Relaxed point defects in Ba3Zr2O7 (I4/mmm)

Each is one defect in a periodic cell, named by the atoms that it adds and removes. Nearby atoms may have rearranged, and its site needn't be the most stable one. Unless it was free, the lattice is the bulk crystal's, which may come from another functional.

One interstitial Cd atom (Ba27CdO63Zr18), relaxed in r2SCAN with the lattice free:
109
Lattice="-12.6706 0 0 0 -12.6704 0 19.0059 19.0057 10.9626" pbc="T T T"
Ba -0.017 -4.184 0.033
O -10.64 -2.111 0.023
O -2.064 -2.111 0.023
Ba -0.017 -0.039 0.033
O -2.197 -8.446 2.016
O 2.163 -8.446 2.016
O -0.017 -6.428 2.023
O -8.451 -2.111 1.979
O -4.254 -2.111 1.979
O -0.017 2.205 2.023
O -6.352 -8.446 2.076
Zr -2.171 -6.36 2.075
Zr 2.137 -6.36 2.075
O -8.454 -6.325 2.083
Zr -6.352 -6.345 2.088
O -4.25 -6.325 2.083
O -6.352 -4.233 2.075
O -2.1 -4.24 2.136
O 2.066 -4.24 2.136
Zr -6.352 -2.111 2.092
O -6.352 0.01 2.075
O -2.1 0.017 2.136
O 2.066 0.017 2.136
O -8.454 2.103 2.083
Zr -6.352 2.122 2.088
O -4.25 2.103 2.083
Zr -2.171 2.138 2.075
Zr 2.137 2.138 2.075
Zr -2.128 -2.111 2.195
Zr 2.094 -2.111 2.195
O -0.017 -2.111 2.293
Ba -0.017 -4.651 4.001
Ba -4.274 -4.218 4.045
Ba 4.24 -4.218 4.045
Ba -4.274 -0.005 4.045
Ba 4.24 -0.005 4.045
Ba -0.017 0.428 4.001
Ba -0.017 4.224 4.038
Ba -4.258 4.224 4.064
Ba 4.224 4.224 4.064
O -2.544 -2.111 4.214
O 2.51 -2.111 4.214
O 6.318 -2.111 4.191
O 6.318 2.147 4.189
O -2.104 2.196 4.183
O 2.07 2.196 4.183
O -2.104 6.252 4.183
O 2.07 6.252 4.183
O 6.318 6.301 4.189
Cd -0.017 -2.111 5.469
O -0.017 0.417 6.721
O -0.017 4.224 6.743
O 4.241 4.224 6.745
O 8.395 4.224 6.745
O -0.017 8.031 6.721
O 4.29 -0.024 6.751
O 8.347 -0.024 6.751
O 4.29 8.473 6.751
O 8.347 8.473 6.751
Ba 2.089 2.146 6.889
Ba 6.318 2.129 6.87
Ba 10.547 2.146 6.889
Ba 2.089 6.302 6.889
Ba 6.318 6.319 6.87
Ba 10.547 6.302 6.889
Ba 2.524 10.559 6.933
Ba 6.318 10.559 6.896
Ba 10.112 10.559 6.933
O 12.654 10.559 8.642
Zr 12.654 8.449 8.74
Zr 12.654 12.67 8.74
Zr 4.217 4.224 8.846
Zr 8.42 4.224 8.846
Zr 12.654 4.224 8.843
O 10.525 8.476 8.798
O 14.782 8.476 8.798
O 10.525 12.642 8.798
O 14.782 12.642 8.798
O 6.318 4.224 8.857
O 10.532 4.224 8.859
O 14.775 4.224 8.859
O 4.197 6.326 8.85
O 8.439 6.326 8.85
Zr 4.232 8.405 8.859
O 6.318 8.379 8.918
Zr 8.405 8.405 8.859
O 4.299 10.559 8.912
O 8.337 10.559 8.912
Zr 4.232 12.713 8.859
O 6.318 12.739 8.918
Zr 8.405 12.713 8.859
O 4.197 14.793 8.85
O 8.439 14.793 8.85
O 12.654 6.322 8.955
O 12.654 14.796 8.955
O 8.472 8.405 10.948
O 16.836 8.405 10.948
O 12.654 8.512 10.911
Ba 6.318 10.559 10.948
Ba 10.581 10.559 10.901
Ba 14.726 10.559 10.901
O 12.654 12.607 10.911
O 8.472 12.713 10.948
O 16.836 12.713 10.948
Ba 10.566 14.807 10.948
Ba 14.741 14.807 10.948
O 12.654 16.894 10.948
Ba 10.566 18.982 10.948
Ba 14.741 18.982 10.948
